Relaxed structures from a DFT study of the reaction Ga(C2H5)3(g) → Ga(C2H5)2* + C2H5* (dissociative adsorption; the two halves go to facing atoms of two dimer rows) at whichever two nearby dimer atoms give the lowest path (bare Si and bare Si) on clean Si(001)-2×1

They can include metastable forms and reference structures, such as a clean host or a free molecule. Learned potentials proposed many of the starting structures, and made any amorphous part.

A slab (C6GaH47Si112), relaxed in r2SCAN+rVV10 with the first 64 atoms held:
166
Lattice="15.3748 0 0 0 15.3748 0 0 0 27.5" pbc="T T F"
H 1.922 0.789 6
H 5.766 0.789 6
H 9.609 0.789 6
H 13.453 0.789 6
H 1.922 3.055 6
H 5.766 3.055 6
H 9.609 3.055 6
H 13.453 3.055 6
H 1.922 4.633 6
H 5.766 4.633 6
H 9.609 4.633 6
H 13.453 4.633 6
H 1.922 6.899 6
H 5.766 6.899 6
H 9.609 6.899 6
H 13.453 6.899 6
H 1.922 8.476 6
H 5.766 8.476 6
H 9.609 8.476 6
H 13.453 8.476 6
H 1.922 10.742 6
H 5.766 10.742 6
H 9.609 10.742 6
H 13.453 10.742 6
H 1.922 12.32 6
H 5.766 12.32 6
H 9.609 12.32 6
H 13.453 12.32 6
H 1.922 14.586 6
H 5.766 14.586 6
H 9.609 14.586 6
H 13.453 14.586 6
Si 1.922 1.922 6.968
Si 5.766 1.922 6.968
Si 9.609 1.922 6.968
Si 13.453 1.922 6.968
Si 1.922 5.766 6.968
Si 5.766 5.766 6.968
Si 9.609 5.766 6.968
Si 13.453 5.766 6.968
Si 1.922 9.609 6.968
Si 5.766 9.609 6.968
Si 9.609 9.609 6.968
Si 13.453 9.609 6.968
Si 1.922 13.453 6.968
Si 5.766 13.453 6.968
Si 9.609 13.453 6.968
Si 13.453 13.453 6.968
Si 0 1.922 8.327
Si 3.844 1.922 8.327
Si 7.687 1.922 8.327
Si 11.531 1.922 8.327
Si 0 5.766 8.327
Si 3.844 5.766 8.327
Si 7.687 5.766 8.327
Si 11.531 5.766 8.327
Si 0 9.609 8.327
Si 3.844 9.609 8.327
Si 7.687 9.609 8.327
Si 11.531 9.609 8.327
Si 0 13.453 8.327
Si 3.844 13.453 8.327
Si 7.687 13.453 8.327
Si 11.531 13.453 8.327
Si 3.864 -0.001 9.69
Si 7.629 -0.001 9.689
Si 11.539 0 9.693
Si 15.308 0 9.683
Si 3.899 3.842 9.675
Si 7.665 3.845 9.68
Si 11.588 3.845 9.683
Si 15.354 3.842 9.68
Si 3.861 7.687 9.682
Si 7.629 7.689 9.68
Si 11.554 7.687 9.68
Si 15.313 7.689 9.679
Si 3.911 11.534 9.678
Si 7.683 11.528 9.696
Si 11.595 11.531 9.686
Si 15.363 11.533 9.685
Si 1.946 3.838 10.934
Si 9.629 3.842 10.942
Si 1.892 7.688 10.938
Si 9.589 7.702 10.933
Si 1.96 11.532 10.938
Si 1.889 15.371 10.94
Si 9.654 11.532 10.966
Si 9.575 15.357 10.965
Si 5.783 3.833 11.127
Si 13.48 3.838 11.135
Si 5.739 7.694 11.132
Si 13.43 7.694 11.137
Si 5.791 11.543 11.136
Si 13.488 11.542 11.138
Si 13.42 15.373 11.144
Si 5.742 15.364 11.15
Si 9.608 5.78 12.246
Si 1.916 1.92 12.265
Si 9.607 1.927 12.273
Si 1.912 5.761 12.255
Si 1.929 9.609 12.266
Si 9.622 9.593 12.284
Si 9.589 13.445 12.308
Si 1.924 13.45 12.273
Si 5.758 1.921 12.546
Si 5.733 5.759 12.518
Si 13.463 5.764 12.531
Si 5.763 9.619 12.532
Si 13.47 9.62 12.54
Si 13.444 1.923 12.553
Si 5.791 13.448 12.574
Si 13.443 13.456 12.558
Si 7.76 5.808 13.749
Si 7.8 9.647 13.742
Si 0.1 1.813 13.802
Si 7.78 1.803 13.806
Si 3.731 2.027 13.798
Si 11.415 2.028 13.807
Si 3.72 5.652 13.787
Si 11.431 5.664 13.768
Si 0.104 5.872 13.799
Si 0.116 9.508 13.8
Si 3.746 9.721 13.801
Si 11.467 9.774 13.817
Si 3.747 13.342 13.801
Si 11.422 13.346 13.823
Si 7.816 13.467 13.842
Si 0.103 13.559 13.805
Si 0.986 3.841 14.532
Si 8.685 3.815 14.533
Si 2.859 7.69 14.527
Si 10.689 7.731 14.522
Si 0.995 11.536 14.546
Si 2.852 15.369 14.531
Si 10.53 15.368 14.538
Si 8.371 7.718 14.992
Si 8.441 11.515 15.035
Si 10.906 3.865 15.25
Si 8.309 15.355 15.221
Si 0.63 -0.001 15.26
Si 3.212 3.843 15.258
Si 0.634 7.688 15.257
Si 3.224 11.532 15.267
Si 10.876 11.547 15.274
H 5.409 6.269 16.302
H 6.596 11.125 16.655
H 5.304 8.766 16.836
C 7.673 11.297 16.765
H 8.111 10.357 17.149
C 5.141 6.651 17.292
Ga 7.68 8.03 17.29
H 4.047 6.65 17.351
H 7.494 13.348 17.449
H 10.774 7.361 17.508
C 5.727 8.043 17.541
H 10.642 9.127 17.456
C 7.949 12.41 17.772
H 9.021 12.588 17.879
H 5.494 5.918 18.023
C 10.516 8.247 18.098
H 5.48 8.397 18.545
C 9.099 8.147 18.651
H 7.547 12.166 18.758
H 11.262 8.325 18.894
H 8.989 7.26 19.287
H 8.866 9.004 19.292

A slab (C6GaH47Si112), relaxed in r2SCAN+rVV10 with the first 64 atoms held:
166
Lattice="15.3748 0 0 0 15.3748 0 0 0 27.5" pbc="T T F"
H 1.922 0.789 6
H 5.766 0.789 6
H 9.609 0.789 6
H 13.453 0.789 6
H 1.922 3.055 6
H 5.766 3.055 6
H 9.609 3.055 6
H 13.453 3.055 6
H 1.922 4.633 6
H 5.766 4.633 6
H 9.609 4.633 6
H 13.453 4.633 6
H 1.922 6.899 6
H 5.766 6.899 6
H 9.609 6.899 6
H 13.453 6.899 6
H 1.922 8.476 6
H 5.766 8.476 6
H 9.609 8.476 6
H 13.453 8.476 6
H 1.922 10.742 6
H 5.766 10.742 6
H 9.609 10.742 6
H 13.453 10.742 6
H 1.922 12.32 6
H 5.766 12.32 6
H 9.609 12.32 6
H 13.453 12.32 6
H 1.922 14.586 6
H 5.766 14.586 6
H 9.609 14.586 6
H 13.453 14.586 6
Si 1.922 1.922 6.968
Si 5.766 1.922 6.968
Si 9.609 1.922 6.968
Si 13.453 1.922 6.968
Si 1.922 5.766 6.968
Si 5.766 5.766 6.968
Si 9.609 5.766 6.968
Si 13.453 5.766 6.968
Si 1.922 9.609 6.968
Si 5.766 9.609 6.968
Si 9.609 9.609 6.968
Si 13.453 9.609 6.968
Si 1.922 13.453 6.968
Si 5.766 13.453 6.968
Si 9.609 13.453 6.968
Si 13.453 13.453 6.968
Si 0 1.922 8.327
Si 3.844 1.922 8.327
Si 7.687 1.922 8.327
Si 11.531 1.922 8.327
Si 0 5.766 8.327
Si 3.844 5.766 8.327
Si 7.687 5.766 8.327
Si 11.531 5.766 8.327
Si 0 9.609 8.327
Si 3.844 9.609 8.327
Si 7.687 9.609 8.327
Si 11.531 9.609 8.327
Si 0 13.453 8.327
Si 3.844 13.453 8.327
Si 7.687 13.453 8.327
Si 11.531 13.453 8.327
Si 3.864 -0.001 9.69
Si 7.628 -0.001 9.688
Si 11.539 0 9.692
Si 15.308 0 9.684
Si 3.899 3.842 9.675
Si 7.665 3.846 9.68
Si 11.588 3.846 9.683
Si 15.354 3.842 9.68
Si 3.861 7.687 9.681
Si 7.629 7.689 9.68
Si 11.555 7.686 9.68
Si 15.313 7.688 9.679
Si 3.911 11.534 9.678
Si 7.682 11.528 9.695
Si 11.595 11.531 9.685
Si 15.363 11.532 9.685
Si 1.946 3.838 10.935
Si 9.63 3.844 10.942
Si 1.892 7.688 10.938
Si 9.59 7.703 10.933
Si 1.959 11.532 10.939
Si 1.889 15.37 10.941
Si 9.654 11.536 10.965
Si 9.575 15.359 10.964
Si 5.783 3.833 11.127
Si 13.479 3.838 11.136
Si 5.739 7.694 11.132
Si 13.43 7.693 11.137
Si 5.791 11.544 11.137
Si 13.487 11.541 11.138
Si 5.742 15.364 11.149
Si 13.42 15.373 11.144
Si 9.608 5.782 12.249
Si 1.916 1.919 12.265
Si 9.605 1.928 12.271
Si 1.912 5.761 12.255
Si 1.928 9.609 12.267
Si 9.621 9.597 12.28
Si 1.925 13.45 12.273
Si 9.587 13.449 12.308
Si 5.76 1.92 12.545
Si 5.733 5.759 12.518
Si 13.463 5.763 12.532
Si 5.763 9.618 12.532
Si 13.469 9.618 12.54
Si 13.443 1.922 12.552
Si 5.792 13.449 12.574
Si 13.442 13.455 12.557
Si 7.801 9.646 13.74
Si 0.098 1.813 13.802
Si 7.781 1.802 13.805
Si 3.732 2.027 13.798
Si 11.413 2.024 13.804
Si 3.72 5.653 13.787
Si 11.433 5.658 13.772
Si 7.759 5.807 13.75
Si 0.106 5.871 13.799
Si 0.115 9.506 13.8
Si 3.746 9.72 13.802
Si 11.463 9.768 13.813
Si 3.749 13.343 13.802
Si 11.421 13.342 13.823
Si 7.816 13.47 13.844
Si 0.102 13.556 13.803
Si 0.987 3.84 14.532
Si 8.684 3.814 14.534
Si 2.857 7.69 14.528
Si 10.688 7.723 14.526
Si 0.995 11.534 14.544
Si 2.855 15.369 14.534
Si 10.527 15.363 14.536
Si 8.369 7.717 14.992
Si 8.438 11.516 15.033
Si 8.307 15.357 15.228
Si 3.213 3.843 15.256
Si 10.905 3.857 15.25
Si 0.632 7.687 15.259
Si 3.223 11.532 15.266
Si 10.873 11.542 15.272
Si 0.632 15.373 15.255
H 5.419 6.262 16.308
H 6.595 11.111 16.653
C 7.67 11.291 16.762
H 5.306 8.757 16.852
H 8.115 10.354 17.143
C 5.151 6.639 17.299
Ga 7.685 8.032 17.293
H 4.057 6.637 17.357
H 10.673 9.077 17.411
H 10.759 7.31 17.505
H 7.472 13.338 17.454
C 5.734 8.031 17.554
C 7.941 12.405 17.771
H 9.012 12.596 17.87
H 5.505 5.905 18.027
C 10.53 8.217 18.075
C 9.115 8.171 18.641
H 5.488 8.381 18.559
H 7.549 12.152 18.758
H 11.286 8.296 18.861
H 8.905 9.059 19.246
H 8.992 7.315 19.313

A slab (C6GaH47Si112), relaxed in r2SCAN+rVV10 with the first 64 atoms held:
166
Lattice="15.3748 0 0 0 15.3748 0 0 0 27.5" pbc="T T F"
H 1.922 0.789 6
H 5.766 0.789 6
H 9.609 0.789 6
H 13.453 0.789 6
H 1.922 3.055 6
H 5.766 3.055 6
H 9.609 3.055 6
H 13.453 3.055 6
H 1.922 4.633 6
H 5.766 4.633 6
H 9.609 4.633 6
H 13.453 4.633 6
H 1.922 6.899 6
H 5.766 6.899 6
H 9.609 6.899 6
H 13.453 6.899 6
H 1.922 8.476 6
H 5.766 8.476 6
H 9.609 8.476 6
H 13.453 8.476 6
H 1.922 10.742 6
H 5.766 10.742 6
H 9.609 10.742 6
H 13.453 10.742 6
H 1.922 12.32 6
H 5.766 12.32 6
H 9.609 12.32 6
H 13.453 12.32 6
H 1.922 14.586 6
H 5.766 14.586 6
H 9.609 14.586 6
H 13.453 14.586 6
Si 1.922 1.922 6.968
Si 5.766 1.922 6.968
Si 9.609 1.922 6.968
Si 13.453 1.922 6.968
Si 1.922 5.766 6.968
Si 5.766 5.766 6.968
Si 9.609 5.766 6.968
Si 13.453 5.766 6.968
Si 1.922 9.609 6.968
Si 5.766 9.609 6.968
Si 9.609 9.609 6.968
Si 13.453 9.609 6.968
Si 1.922 13.453 6.968
Si 5.766 13.453 6.968
Si 9.609 13.453 6.968
Si 13.453 13.453 6.968
Si 0 1.922 8.327
Si 3.844 1.922 8.327
Si 7.687 1.922 8.327
Si 11.531 1.922 8.327
Si 0 5.766 8.327
Si 3.844 5.766 8.327
Si 7.687 5.766 8.327
Si 11.531 5.766 8.327
Si 0 9.609 8.327
Si 3.844 9.609 8.327
Si 7.687 9.609 8.327
Si 11.531 9.609 8.327
Si 0 13.453 8.327
Si 3.844 13.453 8.327
Si 7.687 13.453 8.327
Si 11.531 13.453 8.327
Si 3.857 0 9.687
Si 7.619 0 9.685
Si 11.539 0 9.692
Si 15.306 0 9.683
Si 3.906 3.842 9.68
Si 7.672 3.845 9.688
Si 11.596 3.843 9.682
Si 15.361 3.842 9.684
Si 3.859 7.687 9.682
Si 7.626 7.687 9.681
Si 11.558 7.687 9.678
Si 15.316 7.687 9.681
Si 3.906 11.532 9.68
Si 7.672 11.53 9.688
Si 11.596 11.532 9.682
Si 15.361 11.533 9.684
Si 1.886 0 10.941
Si 1.954 3.843 10.941
Si 9.644 3.844 10.945
Si 1.894 7.687 10.942
Si 9.591 7.687 10.927
Si 1.954 11.532 10.941
Si 9.644 11.531 10.945
Si 9.567 -0.001 10.954
Si 5.734 0 11.146
Si 13.419 0 11.146
Si 5.79 3.841 11.138
Si 13.485 3.838 11.139
Si 5.735 7.687 11.136
Si 13.43 7.687 11.139
Si 5.79 11.534 11.137
Si 13.485 11.536 11.139
Si 1.918 1.921 12.268
Si 9.599 1.927 12.283
Si 1.927 5.764 12.268
Si 9.621 5.777 12.259
Si 1.927 9.61 12.268
Si 9.621 9.597 12.258
Si 9.599 13.447 12.284
Si 1.917 13.453 12.269
Si 5.753 5.763 12.538
Si 13.467 5.761 12.541
Si 5.753 9.611 12.539
Si 13.467 9.613 12.542
Si 5.759 1.924 12.554
Si 13.447 1.921 12.556
Si 5.759 13.45 12.554
Si 13.447 13.454 12.556
Si 0.103 1.813 13.806
Si 7.78 1.818 13.82
Si 3.732 2.033 13.806
Si 11.417 2.03 13.813
Si 11.445 5.645 13.795
Si 3.737 5.658 13.81
Si 0.113 5.871 13.801
Si 7.792 5.85 13.758
Si 0.113 9.502 13.801
Si 7.793 9.522 13.757
Si 3.736 9.718 13.81
Si 11.445 9.731 13.794
Si 3.732 13.344 13.806
Si 11.418 13.346 13.814
Si 0.102 13.56 13.806
Si 7.78 13.554 13.821
Si 2.856 0.001 14.538
Si 10.525 0 14.541
Si 0.994 3.84 14.535
Si 10.624 7.688 14.524
Si 0.993 11.533 14.535
Si 8.661 3.844 14.568
Si 2.859 7.688 14.551
Si 8.66 11.528 14.57
Si 8.362 7.687 15.153
Si 0.633 -0.001 15.262
Si 8.303 -0.001 15.27
Si 3.215 3.845 15.268
Si 10.905 3.848 15.277
Si 0.627 7.687 15.263
Si 3.215 11.531 15.268
Si 10.906 11.527 15.278
H 5.667 5.968 15.98
H 5.675 9.417 15.971
H 7.779 4.715 16.791
H 7.788 10.669 16.782
C 6.019 5.985 17.021
C 6.025 9.403 17.012
H 6.286 3.8 17.075
H 6.295 11.587 17.059
C 6.816 4.725 17.332
Ga 7.026 7.693 17.345
C 6.823 10.663 17.321
H 5.108 6.006 17.632
H 5.112 9.386 17.622
H 7.087 4.667 18.389
H 7.092 10.723 18.378
H 8.96 6.819 18.8
H 8.96 8.572 18.795
C 8.308 7.696 18.863
C 7.549 7.699 20.193
H 6.905 6.82 20.291
H 6.903 8.577 20.285
H 8.221 7.703 21.057

A slab (C6GaH49Si112), relaxed in r2SCAN+rVV10 with the first 64 atoms held:
168
Lattice="15.3748 0 0 0 15.3748 0 0 0 27.5" pbc="T T F"
H 1.922 0.789 6
H 5.766 0.789 6
H 9.609 0.789 6
H 13.453 0.789 6
H 1.922 3.055 6
H 5.766 3.055 6
H 9.609 3.055 6
H 13.453 3.055 6
H 1.922 4.633 6
H 5.766 4.633 6
H 9.609 4.633 6
H 13.453 4.633 6
H 1.922 6.899 6
H 5.766 6.899 6
H 9.609 6.899 6
H 13.453 6.899 6
H 1.922 8.476 6
H 5.766 8.476 6
H 9.609 8.476 6
H 13.453 8.476 6
H 1.922 10.742 6
H 5.766 10.742 6
H 9.609 10.742 6
H 13.453 10.742 6
H 1.922 12.32 6
H 5.766 12.32 6
H 9.609 12.32 6
H 13.453 12.32 6
H 1.922 14.586 6
H 5.766 14.586 6
H 9.609 14.586 6
H 13.453 14.586 6
Si 1.922 1.922 6.968
Si 5.766 1.922 6.968
Si 9.609 1.922 6.968
Si 13.453 1.922 6.968
Si 1.922 5.766 6.968
Si 5.766 5.766 6.968
Si 9.609 5.766 6.968
Si 13.453 5.766 6.968
Si 1.922 9.609 6.968
Si 5.766 9.609 6.968
Si 9.609 9.609 6.968
Si 13.453 9.609 6.968
Si 1.922 13.453 6.968
Si 5.766 13.453 6.968
Si 9.609 13.453 6.968
Si 13.453 13.453 6.968
Si 0 1.922 8.327
Si 3.844 1.922 8.327
Si 7.687 1.922 8.327
Si 11.531 1.922 8.327
Si 0 5.766 8.327
Si 3.844 5.766 8.327
Si 7.687 5.766 8.327
Si 11.531 5.766 8.327
Si 0 9.609 8.327
Si 3.844 9.609 8.327
Si 7.687 9.609 8.327
Si 11.531 9.609 8.327
Si 0 13.453 8.327
Si 3.844 13.453 8.327
Si 7.687 13.453 8.327
Si 11.531 13.453 8.327
Si 3.861 0 9.688
Si 7.626 0.001 9.681
Si 11.547 0 9.687
Si 15.311 0.001 9.681
Si 3.899 3.842 9.685
Si 7.672 3.841 9.685
Si 11.587 3.842 9.684
Si 15.355 3.843 9.687
Si 3.871 7.688 9.677
Si 7.631 7.688 9.676
Si 11.556 7.688 9.68
Si 15.314 7.688 9.677
Si 3.898 11.532 9.687
Si 7.67 11.533 9.687
Si 11.585 11.531 9.687
Si 15.354 11.531 9.688
Si 1.889 0.002 10.942
Si 9.577 0 10.943
Si 1.9 7.689 10.921
Si 9.587 7.688 10.929
Si 1.944 3.847 10.952
Si 9.635 3.845 10.952
Si 1.943 11.526 10.956
Si 9.631 11.527 10.956
Si 5.742 0.001 11.143
Si 13.428 0 11.143
Si 5.792 3.836 11.133
Si 13.475 3.844 11.141
Si 5.75 7.688 11.133
Si 13.433 7.688 11.14
Si 5.79 11.536 11.138
Si 13.474 11.529 11.143
Si 1.95 5.78 12.25
Si 1.925 1.921 12.277
Si 9.613 1.919 12.276
Si 9.643 5.774 12.254
Si 1.95 9.594 12.258
Si 9.637 9.598 12.263
Si 1.921 13.457 12.273
Si 9.612 13.456 12.275
Si 5.759 5.758 12.527
Si 13.433 5.766 12.548
Si 5.755 9.614 12.539
Si 5.776 1.92 12.555
Si 13.46 1.923 12.552
Si 13.432 9.608 12.553
Si 5.777 13.457 12.553
Si 13.459 13.453 12.551
Si 7.801 5.819 13.744
Si 0.109 1.807 13.818
Si 7.801 1.805 13.82
Si 3.749 2.025 13.809
Si 11.435 2.024 13.807
Si 3.729 5.723 13.769
Si 11.4 5.717 13.803
Si 0.113 5.808 13.756
Si 0.111 9.561 13.765
Si 7.796 9.552 13.763
Si 3.724 9.656 13.786
Si 11.398 9.657 13.808
Si 3.746 13.369 13.798
Si 11.434 13.354 13.805
Si 0.108 13.568 13.815
Si 7.801 13.569 13.819
Si 2.846 0.009 14.549
Si 10.553 0.002 14.549
Si 1.041 3.816 14.534
Si 8.716 3.823 14.53
Si 1.036 11.559 14.536
Si 8.716 11.552 14.535
Si 0.816 7.681 15.016
Si 3.231 7.682 14.989
Si 10.833 7.685 14.99
Si 8.412 7.678 15.071
Si 3.257 3.875 15.216
Si 10.932 3.861 15.228
Si 3.254 11.522 15.205
Si 10.932 11.518 15.227
Si 0.619 0 15.281
Si 8.328 0 15.282
H 0.227 7.675 16.388
H 11.371 7.682 16.385
H 5.1 7.988 16.468
C 4.077 7.635 16.693
H 4.166 6.588 16.999
H 6.538 5.147 17.073
Ga 7.328 7.558 17.241
H 3.404 9.535 17.516
H 9.077 10.057 17.52
H 6.532 9.934 17.612
H 9.024 5.052 17.668
C 3.463 8.483 17.802
C 6.955 5.739 17.895
H 2.45 8.144 18.029
C 7.159 9.264 18.211
C 8.237 5.087 18.426
C 8.53 9.901 18.454
H 8.06 4.058 18.75
H 6.19 5.781 18.675
H 4.05 8.418 18.721
H 8.444 10.875 18.942
H 9.162 9.276 19.09
H 6.631 9.101 19.155
H 8.642 5.63 19.284

A slab (C6GaH47Si112), relaxed in r2SCAN+rVV10 with the first 64 atoms held:
166
Lattice="15.3748 0 0 0 15.3748 0 0 0 27.5" pbc="T T F"
H 1.922 0.789 6
H 5.766 0.789 6
H 9.609 0.789 6
H 13.453 0.789 6
H 1.922 3.055 6
H 5.766 3.055 6
H 9.609 3.055 6
H 13.453 3.055 6
H 1.922 4.633 6
H 5.766 4.633 6
H 9.609 4.633 6
H 13.453 4.633 6
H 1.922 6.899 6
H 5.766 6.899 6
H 9.609 6.899 6
H 13.453 6.899 6
H 1.922 8.476 6
H 5.766 8.476 6
H 9.609 8.476 6
H 13.453 8.476 6
H 1.922 10.742 6
H 5.766 10.742 6
H 9.609 10.742 6
H 13.453 10.742 6
H 1.922 12.32 6
H 5.766 12.32 6
H 9.609 12.32 6
H 13.453 12.32 6
H 1.922 14.586 6
H 5.766 14.586 6
H 9.609 14.586 6
H 13.453 14.586 6
Si 1.922 1.922 6.968
Si 5.766 1.922 6.968
Si 9.609 1.922 6.968
Si 13.453 1.922 6.968
Si 1.922 5.766 6.968
Si 5.766 5.766 6.968
Si 9.609 5.766 6.968
Si 13.453 5.766 6.968
Si 1.922 9.609 6.968
Si 5.766 9.609 6.968
Si 9.609 9.609 6.968
Si 13.453 9.609 6.968
Si 1.922 13.453 6.968
Si 5.766 13.453 6.968
Si 9.609 13.453 6.968
Si 13.453 13.453 6.968
Si 0 1.922 8.327
Si 3.844 1.922 8.327
Si 7.687 1.922 8.327
Si 11.531 1.922 8.327
Si 0 5.766 8.327
Si 3.844 5.766 8.327
Si 7.687 5.766 8.327
Si 11.531 5.766 8.327
Si 0 9.609 8.327
Si 3.844 9.609 8.327
Si 7.687 9.609 8.327
Si 11.531 9.609 8.327
Si 0 13.453 8.327
Si 3.844 13.453 8.327
Si 7.687 13.453 8.327
Si 11.531 13.453 8.327
Si 3.862 0 9.685
Si 7.625 0.001 9.68
Si 11.547 0 9.687
Si 15.312 0.001 9.68
Si 3.898 3.842 9.682
Si 7.672 3.841 9.682
Si 11.585 3.842 9.686
Si 15.355 3.843 9.687
Si 3.869 7.688 9.681
Si 7.636 7.688 9.681
Si 11.555 7.688 9.681
Si 15.315 7.688 9.679
Si 3.897 11.531 9.685
Si 7.671 11.533 9.684
Si 11.583 11.531 9.688
Si 15.355 11.531 9.688
Si 1.891 0.003 10.939
Si 9.576 0 10.942
Si 1.897 7.689 10.932
Si 9.592 7.688 10.94
Si 1.944 3.846 10.952
Si 9.632 3.844 10.954
Si 1.943 11.527 10.956
Si 9.63 11.528 10.959
Si 5.742 0.001 11.14
Si 13.429 0 11.142
Si 5.791 3.835 11.126
Si 13.475 3.84 11.14
Si 5.751 7.689 11.134
Si 13.433 7.688 11.139
Si 5.79 11.536 11.131
Si 13.475 11.534 11.142
Si 1.927 1.919 12.274
Si 9.609 1.917 12.274
Si 1.954 5.778 12.261
Si 9.643 5.772 12.264
Si 1.954 9.596 12.269
Si 9.637 9.599 12.273
Si 1.924 13.46 12.269
Si 9.608 13.457 12.274
Si 5.775 1.921 12.549
Si 5.761 5.752 12.521
Si 13.431 5.764 12.542
Si 5.757 9.619 12.533
Si 13.431 9.61 12.547
Si 5.776 13.456 12.546
Si 13.46 1.92 12.554
Si 13.46 13.456 12.553
Si 7.796 5.812 13.744
Si 0.114 1.804 13.816
Si 7.795 1.803 13.815
Si 3.751 2.029 13.805
Si 11.431 2.018 13.802
Si 3.739 5.715 13.771
Si 11.411 5.7 13.805
Si 0.1 5.802 13.764
Si 0.099 9.567 13.773
Si 7.791 9.559 13.762
Si 3.734 9.663 13.789
Si 11.409 9.674 13.81
Si 3.748 13.365 13.793
Si 11.431 13.361 13.801
Si 0.114 13.57 13.812
Si 7.795 13.572 13.815
Si 2.862 0.008 14.547
Si 10.538 0.002 14.54
Si 1.042 3.815 14.533
Si 8.71 3.817 14.524
Si 1.038 11.559 14.535
Si 8.709 11.559 14.529
Si 10.808 7.685 14.906
Si 0.847 7.68 14.953
Si 3.255 7.682 14.982
Si 8.414 7.679 15.062
Si 10.925 3.848 15.228
Si 3.259 3.873 15.22
Si 3.257 11.525 15.21
Si 10.924 11.531 15.226
Si 0.637 -0.001 15.277
Si 8.314 0 15.281
H 5.091 7.991 16.502
C 4.065 7.634 16.702
H 4.15 6.587 17.007
H 6.55 5.16 17.07
Ga 7.353 7.563 17.243
H 3.367 9.53 17.514
H 9.08 10.079 17.516
H 6.532 9.929 17.597
H 9.035 5.045 17.668
C 3.423 8.478 17.798
C 6.971 5.745 17.895
H 2.407 8.135 18.001
C 7.166 9.273 18.204
C 8.247 5.08 18.425
C 8.528 9.929 18.448
H 8.061 4.05 18.74
H 6.205 5.79 18.674
H 3.989 8.412 18.73
H 8.424 10.909 18.921
H 6.635 9.109 19.145
H 9.161 9.321 19.098
H 8.653 5.613 19.288

A slab (C6GaH47Si112), relaxed in r2SCAN+rVV10 with the first 64 atoms held:
166
Lattice="15.3748 0 0 0 15.3748 0 0 0 27.5" pbc="T T F"
H 1.922 0.789 6
H 5.766 0.789 6
H 9.609 0.789 6
H 13.453 0.789 6
H 1.922 3.055 6
H 5.766 3.055 6
H 9.609 3.055 6
H 13.453 3.055 6
H 1.922 4.633 6
H 5.766 4.633 6
H 9.609 4.633 6
H 13.453 4.633 6
H 1.922 6.899 6
H 5.766 6.899 6
H 9.609 6.899 6
H 13.453 6.899 6
H 1.922 8.476 6
H 5.766 8.476 6
H 9.609 8.476 6
H 13.453 8.476 6
H 1.922 10.742 6
H 5.766 10.742 6
H 9.609 10.742 6
H 13.453 10.742 6
H 1.922 12.32 6
H 5.766 12.32 6
H 9.609 12.32 6
H 13.453 12.32 6
H 1.922 14.586 6
H 5.766 14.586 6
H 9.609 14.586 6
H 13.453 14.586 6
Si 1.922 1.922 6.968
Si 5.766 1.922 6.968
Si 9.609 1.922 6.968
Si 13.453 1.922 6.968
Si 1.922 5.766 6.968
Si 5.766 5.766 6.968
Si 9.609 5.766 6.968
Si 13.453 5.766 6.968
Si 1.922 9.609 6.968
Si 5.766 9.609 6.968
Si 9.609 9.609 6.968
Si 13.453 9.609 6.968
Si 1.922 13.453 6.968
Si 5.766 13.453 6.968
Si 9.609 13.453 6.968
Si 13.453 13.453 6.968
Si 0 1.922 8.327
Si 3.844 1.922 8.327
Si 7.687 1.922 8.327
Si 11.531 1.922 8.327
Si 0 5.766 8.327
Si 3.844 5.766 8.327
Si 7.687 5.766 8.327
Si 11.531 5.766 8.327
Si 0 9.609 8.327
Si 3.844 9.609 8.327
Si 7.687 9.609 8.327
Si 11.531 9.609 8.327
Si 0 13.453 8.327
Si 3.844 13.453 8.327
Si 7.687 13.453 8.327
Si 11.531 13.453 8.327
Si 7.638 0.004 9.694
Si 11.547 0.007 9.69
Si 15.318 0.003 9.681
Si 3.895 3.84 9.673
Si 7.657 3.834 9.674
Si 11.585 3.843 9.684
Si 15.349 3.84 9.683
Si 3.866 7.691 9.683
Si 7.632 7.697 9.679
Si 11.567 7.686 9.671
Si 15.322 7.69 9.675
Si 3.909 11.533 9.68
Si 7.676 11.527 9.694
Si 11.575 11.527 9.697
Si 15.349 11.528 9.694
Si 3.869 15.373 9.689
Si 1.897 0 10.941
Si 1.944 3.843 10.934
Si 9.618 3.837 10.929
Si 1.898 7.692 10.937
Si 9.603 7.715 10.913
Si 1.953 11.536 10.936
Si 9.592 0.02 10.974
Si 9.63 11.507 10.987
Si 13.431 0.007 11.137
Si 5.778 3.831 11.12
Si 13.473 3.844 11.143
Si 5.744 7.7 11.136
Si 13.443 7.688 11.128
Si 5.791 11.533 11.141
Si 13.461 11.514 11.157
Si 5.747 15.363 11.153
Si 9.588 5.781 12.179
Si 1.923 1.924 12.263
Si 9.623 1.957 12.321
Si 1.913 5.766 12.256
Si 1.933 9.616 12.262
Si 9.626 9.576 12.326
Si 1.927 13.454 12.27
Si 9.561 13.456 12.276
Si 5.751 1.921 12.545
Si 5.732 5.755 12.502
Si 13.446 5.771 12.532
Si 13.476 13.457 12.534
Si 13.461 1.923 12.561
Si 5.791 9.617 12.555
Si 13.448 9.585 12.575
Si 5.784 13.444 12.57
Si 7.766 5.832 13.703
Si 11.359 5.773 13.66
Si 0.119 1.82 13.802
Si 7.76 1.81 13.833
Si 3.729 2.036 13.806
Si 3.728 5.651 13.779
Si 0.103 5.878 13.79
Si 0.12 9.501 13.796
Si 7.821 9.609 13.812
Si 3.755 9.732 13.787
Si 3.745 13.346 13.805
Si 7.814 13.444 13.836
Si 11.441 13.441 13.769
Si 0.114 13.567 13.809
Si 11.457 2.028 13.867
Si 11.449 9.445 13.894
Si 2.856 0 14.539
Si 8.632 3.839 14.511
Si 0.987 3.855 14.547
Si 2.882 7.697 14.501
Si 0.992 11.531 14.538
Si 10.468 0.03 14.562
Si 10.473 11.464 14.56
Si 8.422 7.67 15.033
Si 10.883 3.959 15.128
Si 10.82 7.517 15.153
Si 0.674 7.69 15.237
Si 8.267 11.519 15.157
Si 8.258 15.335 15.229
Si 0.632 0.009 15.269
Si 3.221 3.855 15.272
Si 3.218 11.531 15.261
H 5.643 6.9 16.117
H 13.722 3.655 16.187
H 13.935 6.192 16.243
H 5.751 8.662 16.161
C 6.069 7.746 16.667
C 7.593 7.652 16.735
Ga 11.516 5.84 16.932
C 14.011 4.203 17.09
C 13.486 5.634 17.068
H 15.109 4.176 17.159
H 7.904 6.749 17.266
H 8.004 8.498 17.297
H 5.624 7.749 17.664
H 13.629 3.632 17.94
H 13.784 6.164 17.98
H 9.311 5.327 18.138
C 10.316 5.57 18.488
H 10.93 3.51 18.841
H 10.244 6.517 19.032
C 10.858 4.457 19.383
H 11.856 4.693 19.759
H 10.216 4.283 20.252
